Relaxed surfaces of ZnGa2GeN4 (I-42m)

Miller indices refer to the conventional cell with roughly a = 4.6 Å, c = 9.0 Å. A slab's termination, or an adsorbate's site, needn't be the most stable one. Unless it was free, the lattice is the bulk crystal's, which may come from another functional.

A (001) slab with Ge2Zn2 beyond the crystal's formula (Ga12Ge8N24Zn8), relaxed in r2SCAN:
52
Lattice="4.5242 0 0 0 9.0483 0 0 0 27.2405" pbc="T T F"
Ge 2.271 2.254 6.84
Ge 2.261 6.787 6.872
Zn 4.064 4.999 7.094
Zn 0.458 8.575 7.095
N 1.226 1.193 8.013
N 3.299 3.333 8.013
N 1.139 5.691 8.097
N 3.383 7.881 8.098
Ga 0.001 2.263 9.134
Ga 2.325 0.017 9.186
Ga 2.198 4.507 9.185
Ga 4.523 6.785 9.238
N 3.485 1.093 10.291
N 1.039 3.433 10.293
N 3.432 5.563 10.299
N 1.091 8.009 10.297
Ge 0.018 0.017 11.398
Zn 2.265 2.265 11.409
Ge 4.506 4.508 11.401
Zn 2.259 6.784 11.412
N 1.067 1.066 12.519
N 3.46 3.462 12.528
N 1.046 5.572 12.51
N 3.474 7.998 12.5
Ga 2.268 0 13.613
Ga 0.006 2.262 13.628
Ga 2.255 4.524 13.627
Ga 4.517 6.786 13.613
N 3.329 1.196 14.722
N 1.212 3.313 14.741
N 3.308 5.738 14.731
N 1.198 7.849 14.712
Ge 2.28 2.246 15.843
Zn 4.521 4.527 15.829
Ge 2.244 6.802 15.839
Zn 0.003 9.046 15.832
N 1.223 1.169 16.949
N 3.353 3.302 16.943
N 1.17 5.748 16.942
N 3.302 7.877 16.947
Ga 2.261 4.525 18.003
Ga 2.264 -0.001 18.106
Ga 0.063 2.246 18.054
Ga 4.46 6.803 18.056
N 1.121 3.429 19.142
N 3.401 5.619 19.143
N 3.488 1.069 19.228
N 1.037 7.978 19.227
Zn 2.72 2.735 20.145
Zn 1.802 6.312 20.146
Ge 0.009 0.008 20.401
Ge 4.523 4.524 20.368

A (001) slab with Ge2 beyond the crystal's formula (Ga12Ge8N24Zn6), relaxed in r2SCAN:
50
Lattice="4.5242 0 0 0 9.0483 0 0 0 27.2405" pbc="T T F"
Ge 2.651 1.971 7.032
Ge 1.873 7.077 7.033
Zn 0.001 0 7.191
N 1.22 1.219 8.049
N 3.305 7.83 8.049
N 3.278 3.271 8.093
N 1.246 5.777 8.093
Ga 2.261 4.524 9.107
Ga 0.036 2.339 9.172
Ga 4.488 6.709 9.173
Ga 2.263 0 9.256
N 3.49 1.073 10.283
N 1.076 3.486 10.299
N 3.447 5.562 10.299
N 1.036 7.976 10.283
Ge 0.001 0.001 11.408
Zn 2.269 2.277 11.396
Ge 4.523 4.523 11.404
Zn 2.255 6.772 11.397
N 1.065 1.062 12.51
N 3.467 3.464 12.52
N 1.055 5.583 12.517
N 3.461 7.988 12.507
Ga 2.264 0 13.619
Ga 0.002 2.262 13.621
Ga 2.26 4.524 13.621
Ga 4.522 6.786 13.619
N 3.328 1.2 14.731
N 1.199 3.322 14.733
N 3.317 5.728 14.723
N 1.205 7.847 14.721
Ge 2.263 2.261 15.832
Zn 4.517 4.539 15.844
Ge 2.261 6.787 15.836
Zn 0.007 9.034 15.845
N 1.185 5.748 16.942
N 3.338 7.825 16.942
N 1.228 1.189 16.957
N 3.298 3.334 16.957
Ga 0.001 2.262 17.984
Ga 2.226 4.601 18.067
Ga 4.524 6.787 18.134
Ga 2.298 8.971 18.068
N 3.508 5.533 19.147
N 1.016 8.039 19.147
N 3.482 1.043 19.191
N 1.043 3.481 19.191
Zn 2.263 2.263 20.049
Ge 0.389 0.291 20.208
Ge 4.136 4.233 20.207

A (001) slab with Zn2 beyond the crystal's formula (Ga12Ge6N24Zn8), relaxed in r2SCAN:
50
Lattice="4.5242 0 0 0 9.0483 0 0 0 27.2405" pbc="T T F"
Ge 2.259 6.789 6.837
Zn 4.448 0.054 7.441
Zn 0.075 4.47 7.442
N 1.201 1.192 8.026
N 3.322 3.332 8.026
N 1.251 5.79 8.058
N 3.273 7.782 8.059
Ga 4.523 2.262 9.097
Ga 2.19 0.068 9.189
Ga 2.334 4.456 9.189
Ga 0 6.786 9.254
N 3.449 1.062 10.282
N 1.074 3.462 10.282
N 3.467 5.592 10.318
N 1.058 7.98 10.318
Ge 4.504 0.014 11.403
Zn 2.26 2.262 11.396
Ge 0.02 4.51 11.405
Zn 2.264 6.786 11.428
N 1.051 1.06 12.511
N 3.47 3.463 12.51
N 1.063 5.578 12.521
N 3.464 7.995 12.522
Ga 2.255 0.004 13.62
Ga 4.517 2.258 13.62
Ga 2.269 4.52 13.62
Ga 0.007 6.79 13.62
N 3.313 1.202 14.729
N 1.202 3.315 14.719
N 3.325 5.732 14.72
N 1.208 7.847 14.73
Zn 4.522 0 15.844
Ge 2.242 2.248 15.837
Zn 0.002 4.524 15.812
Ge 2.282 6.8 15.836
N 3.321 3.331 16.923
N 1.205 5.718 16.923
N 1.187 1.2 16.958
N 3.336 7.848 16.958
Ga 2.262 4.524 17.987
Ga 2.261 0 18.143
Ga 4.452 2.194 18.052
Ga 0.072 6.854 18.052
N 3.463 1.07 19.214
N 1.011 3.528 19.182
N 3.513 5.52 19.182
N 1.059 7.978 19.214
Zn 2.186 2.208 19.799
Zn 2.337 6.84 19.799
Ge 4.521 4.521 20.403
